Relaxed structures: I4/mmm Bi2O2Se(103) on R-3m Bi2Te3(0001)

3 cells of Bi2O2Se(103) on 6 of Bi2Te3(0001), with [31-1] along [1-210]; the film is strained by +3.0% and −1.1% in the plane and −0.8% along its normal. The learned potential PET-MAD placed the film on the substrate, for up to three pairs of terminations. DFT then relaxed up to 6 Å on each side of the interface, with the rest of the substrate held and the rest of the film rigid, and the same atoms of each slab alone.

The interface (84 Bi, 48 O, 24 Se and 54 Te atoms), relaxed in r2SCAN+rVV10:
210
Lattice="-8.7864 0 0 2.1966 -11.4138 0 0 0 67.2" pbc="T T F"
Te -6.583 -11.409 7.664
Te -2.189 -11.409 7.664
Te -4.386 -7.604 7.664
Te 0.007 -7.604 7.664
Te -6.583 -3.8 7.664
Te -2.189 -3.8 7.664
Bi -4.386 -10.141 9.371
Bi 0.007 -10.141 9.371
Bi -6.583 -6.336 9.371
Bi -2.19 -6.336 9.371
Bi -4.386 -2.531 9.371
Bi 0.007 -2.531 9.371
Te -6.586 -8.873 11.435
Te -2.193 -8.873 11.435
Te -4.39 -5.069 11.435
Te 0.003 -5.069 11.435
Te -6.586 -1.264 11.435
Te -2.193 -1.264 11.435
Bi -4.393 -7.609 13.471
Bi 0 -7.609 13.471
Bi -6.59 -3.805 13.471
Bi -2.197 -3.805 13.471
Bi -4.393 0 13.471
Bi 0 0 13.471
Te -4.393 -10.146 15.19
Te 0 -10.146 15.19
Te -6.59 -6.341 15.19
Te -2.197 -6.341 15.19
Te -4.393 -2.536 15.19
Te 0 -2.536 15.19
Te -6.59 -8.877 18.203
Te -2.197 -8.877 18.203
Te -4.393 -5.073 18.203
Te 0 -5.073 18.203
Te -6.59 -1.268 18.203
Te -2.197 -1.268 18.203
Bi -4.393 -7.609 19.922
Bi 0 -7.609 19.922
Bi -6.59 -3.805 19.922
Bi -2.197 -3.805 19.922
Bi -4.393 0 19.922
Bi 0 0 19.922
Te -4.393 -10.146 21.96
Te 0 -10.146 21.96
Te -6.59 -6.341 21.96
Te -2.197 -6.341 21.96
Te -4.393 -2.536 21.96
Te 0 -2.536 21.96
Bi -6.59 -8.877 23.998
Bi -2.197 -8.877 23.998
Bi -4.393 -5.073 23.998
Bi 0 -5.073 23.998
Bi -6.59 -1.268 23.998
Bi -2.197 -1.268 23.998
Te -4.393 -7.609 25.718
Te 0 -7.609 25.718
Te -6.59 -3.805 25.718
Te -2.197 -3.805 25.718
Te -4.393 0 25.718
Te 0 0 25.718
Te -4.393 -10.146 28.73
Te 0 -10.146 28.73
Te -6.59 -6.341 28.73
Te -2.197 -6.341 28.73
Te -4.393 -2.536 28.73
Te 0 -2.536 28.73
Bi -6.59 -8.877 30.449
Bi -2.197 -8.877 30.449
Bi -4.393 -5.073 30.449
Bi 0 -5.073 30.449
Bi -6.59 -1.268 30.449
Bi -2.197 -1.268 30.449
Te -6.58 -11.41 32.478
Te -2.187 -11.4 32.479
Te -4.394 -7.612 32.478
Te 0.005 -7.611 32.502
Te -6.609 -3.792 32.478
Te -2.213 -3.794 32.499
Bi -4.42 -10.218 34.541
Bi -0.002 -10.141 34.512
Bi -6.572 -6.357 34.526
Bi -2.22 -6.335 34.495
Bi -4.408 -2.577 34.554
Bi 0.039 -2.549 34.557
Te -6.567 -8.864 36.22
Te -2.193 -8.905 36.207
Te -0.004 -5.085 36.205
Te -2.216 -1.303 36.221
Te -4.391 -5.067 36.281
Te -6.601 -1.273 36.318
O 1.303 -10.835 38.836
O -0.151 -3.161 38.836
O 0.595 -7.05 38.855
Bi -0.914 -11.261 39.362
Bi -1.613 -7.454 39.384
Bi -2.317 -3.619 39.356
Se -3.709 -9.804 39.625
Se -5.126 -2.204 39.605
Bi -6.982 -8.932 39.707
Se -4.457 -6.033 39.653
Bi -7.695 -5.144 39.716
Bi -8.447 -1.281 39.71
O -0.357 -9.167 40.195
O -1.064 -5.349 40.185
O -1.819 -1.55 40.193
O -2.716 -3.681 41.55
O -1.265 -11.295 41.564
O -1.996 -7.482 41.575
Bi -4.248 -7.894 41.944
Bi -4.969 -4.086 41.95
Bi -5.712 -0.282 41.956
Se -6.551 -10.412 42.208
Se -7.28 -6.593 42.178
Se -7.998 -2.798 42.184
Bi -0.816 -9.276 42.535
Bi -1.548 -5.456 42.534
Bi -2.278 -1.657 42.531
O -2.948 -9.675 42.978
O -3.683 -5.848 42.979
O -4.41 -2.054 42.978
O -4.727 -8.037 44.338
O -5.46 -4.232 44.338
O -6.192 -0.427 44.338
Bi -6.939 -8.513 44.84
Bi -7.671 -4.708 44.84
Bi -8.403 -0.904 44.84
Se -0.436 -11.029 45.034
Se -1.168 -7.225 45.034
Se -1.9 -3.42 45.034
Bi -3.473 -9.782 45.226
Bi -4.206 -5.977 45.226
Bi -4.938 -2.173 45.226
O -5.679 -10.245 45.73
O -6.411 -6.441 45.73
O -7.143 -2.636 45.73
O 1.386 -8.64 47.126
O 0.654 -4.836 47.126
O -0.078 -1.031 47.126
Bi -0.825 -9.117 47.628
Bi -1.557 -5.312 47.628
Bi -2.29 -1.508 47.628
Se -3.841 -7.829 47.822
Se -4.573 -4.024 47.822
Se -5.305 -0.219 47.822
Bi -6.146 -10.386 48.014
Bi -6.878 -6.581 48.014
Bi -7.61 -2.776 48.014
O 0.435 -10.849 48.518
O -0.298 -7.045 48.518
O -1.03 -3.24 48.518
O -1.286 -9.244 49.914
O -2.019 -5.44 49.914
O -2.751 -1.635 49.914
Bi -3.498 -9.721 50.416
Bi -4.23 -5.916 50.416
Bi -4.962 -2.111 50.416
Se -6.514 -8.432 50.61
Se -7.246 -4.628 50.61
Se -7.978 -0.823 50.61
Bi -0.032 -10.989 50.802
Bi -0.765 -7.185 50.802
Bi -1.497 -3.38 50.802
O -2.97 -7.648 51.306
O -3.703 -3.844 51.306
O -4.435 -0.039 51.306
O -3.959 -9.848 52.702
O -4.691 -6.043 52.702
O -5.424 -2.239 52.702
Bi -6.171 -10.325 53.204
Bi -6.903 -6.52 53.204
Bi -7.635 -2.715 53.204
Se -0.4 -9.036 53.398
Se -1.132 -5.232 53.398
Se -1.864 -1.427 53.398
Bi -3.437 -7.789 53.59
Bi -4.17 -3.984 53.59
Bi -4.902 -0.179 53.59
O -5.643 -8.252 54.094
O -6.375 -4.448 54.094
O -7.107 -0.643 54.094
O -6.697 -10.43 55.442
O -7.43 -6.625 55.442
O -8.162 -2.821 55.442
Bi -0.048 -10.836 55.873
Bi -0.78 -7.031 55.873
Bi -1.512 -3.227 55.873
Se -3.074 -9.672 56.211
Se -3.806 -5.868 56.211
Se -4.538 -2.063 56.211
Bi -6.127 -8.402 56.501
Bi -6.859 -4.597 56.501
Bi -7.591 -0.793 56.501
O 0.399 -8.801 56.858
O -0.333 -4.997 56.858
O -1.065 -1.192 56.858
O -0.502 -10.921 58.233
O -1.234 -7.116 58.233
O -1.966 -3.311 58.233
Bi -2.683 -11.15 58.697
Bi -3.415 -7.346 58.697
Bi -4.147 -3.541 58.697
Se -5.903 -10.272 58.776
Se -6.635 -6.467 58.776
Se -7.368 -2.663 58.776
Bi 0.004 -8.837 59.042
Bi -0.728 -5.033 59.042
Bi -1.46 -1.228 59.042
O -2.163 -9.258 59.562
O -2.895 -5.454 59.562
O -3.627 -1.649 59.562

The strained slab of I4/mmm Bi2O2Se(103) alone (48 Bi, 48 O and 24 Se atoms), relaxed in r2SCAN+rVV10:
120
Lattice="-8.7864 0 0 2.1966 -11.4138 0 0 0 34.56" pbc="T T F"
O 1.301 -10.842 6.902
O 0.569 -7.037 6.902
O -0.164 -3.232 6.902
Bi -0.879 -11.268 7.45
Bi -1.611 -7.463 7.45
Bi -2.343 -3.658 7.45
Se -3.695 -9.8 7.716
Se -4.428 -5.996 7.716
Se -5.16 -2.191 7.716
Bi -6.969 -8.972 7.773
Bi -7.701 -5.168 7.773
Bi -8.434 -1.362 7.773
O -0.348 -9.174 8.263
O -1.08 -5.37 8.263
O -1.812 -1.565 8.263
O -1.248 -11.293 9.626
O -1.981 -7.489 9.626
O -2.713 -3.684 9.626
Bi -4.243 -7.898 10.002
Bi -4.975 -4.093 10.002
Bi -5.707 -0.289 10.003
Se -6.545 -10.39 10.26
Se -7.277 -6.585 10.259
Se -8.009 -2.781 10.26
Bi -0.813 -9.273 10.61
Bi -1.545 -5.469 10.61
Bi -2.278 -1.664 10.61
O -2.938 -9.663 11.055
O -3.67 -5.858 11.055
O -4.402 -2.053 11.055
O -4.726 -8.04 12.406
O -5.458 -4.235 12.406
O -6.19 -0.43 12.406
Bi -6.937 -8.516 12.908
Bi -7.669 -4.711 12.908
Bi -8.402 -0.907 12.908
Se -0.434 -11.032 13.102
Se -1.166 -7.228 13.102
Se -1.899 -3.423 13.102
Bi -3.472 -9.785 13.294
Bi -4.204 -5.98 13.294
Bi -4.936 -2.176 13.294
O -5.677 -10.248 13.798
O -6.409 -6.444 13.798
O -7.142 -2.639 13.798
O 1.388 -8.643 15.194
O 0.656 -4.839 15.194
O -0.076 -1.034 15.194
Bi -0.823 -9.12 15.696
Bi -1.556 -5.315 15.696
Bi -2.288 -1.511 15.696
Se -3.839 -7.832 15.89
Se -4.571 -4.027 15.89
Se -5.303 -0.222 15.89
Bi -6.144 -10.389 16.082
Bi -6.877 -6.584 16.082
Bi -7.609 -2.779 16.082
O 0.436 -10.852 16.586
O -0.296 -7.048 16.586
O -1.028 -3.243 16.586
O -1.285 -9.247 17.982
O -2.017 -5.443 17.982
O -2.749 -1.638 17.982
Bi -3.496 -9.724 18.484
Bi -4.228 -5.919 18.484
Bi -4.961 -2.115 18.484
Se -6.512 -8.435 18.678
Se -7.244 -4.631 18.678
Se -7.976 -0.826 18.678
Bi -0.031 -10.992 18.87
Bi -0.763 -7.188 18.87
Bi -1.495 -3.383 18.87
O -2.969 -7.651 19.373
O -3.701 -3.847 19.373
O -4.433 -0.042 19.373
O -3.957 -9.851 20.769
O -4.689 -6.047 20.769
O -5.422 -2.242 20.769
Bi -6.169 -10.328 21.272
Bi -6.901 -6.523 21.272
Bi -7.633 -2.718 21.272
Se -0.398 -9.039 21.466
Se -1.13 -5.235 21.466
Se -1.862 -1.43 21.466
Bi -3.435 -7.792 21.658
Bi -4.168 -3.987 21.658
Bi -4.9 -0.182 21.658
O -5.641 -8.255 22.161
O -6.373 -4.451 22.161
O -7.106 -0.646 22.161
O -6.696 -10.433 23.509
O -7.428 -6.629 23.509
O -8.16 -2.824 23.509
Bi -0.046 -10.839 23.941
Bi -0.778 -7.034 23.941
Bi -1.51 -3.23 23.941
Se -3.072 -9.675 24.279
Se -3.804 -5.871 24.279
Se -4.536 -2.066 24.279
Bi -6.125 -8.405 24.568
Bi -6.857 -4.6 24.568
Bi -7.589 -0.796 24.568
O 0.401 -8.804 24.926
O -0.331 -5 24.926
O -1.063 -1.195 24.926
O -0.5 -10.924 26.301
O -1.232 -7.119 26.301
O -1.964 -3.314 26.301
Bi -2.681 -11.153 26.764
Se -5.902 -10.275 26.844
Bi -3.413 -7.349 26.764
Se -6.634 -6.47 26.844
Bi -4.145 -3.544 26.764
Se -7.366 -2.666 26.844
Bi 0.006 -8.84 27.11
Bi -0.726 -5.036 27.11
Bi -1.458 -1.231 27.11
O -2.161 -9.261 27.629
O -2.893 -5.457 27.629
O -3.625 -1.652 27.629
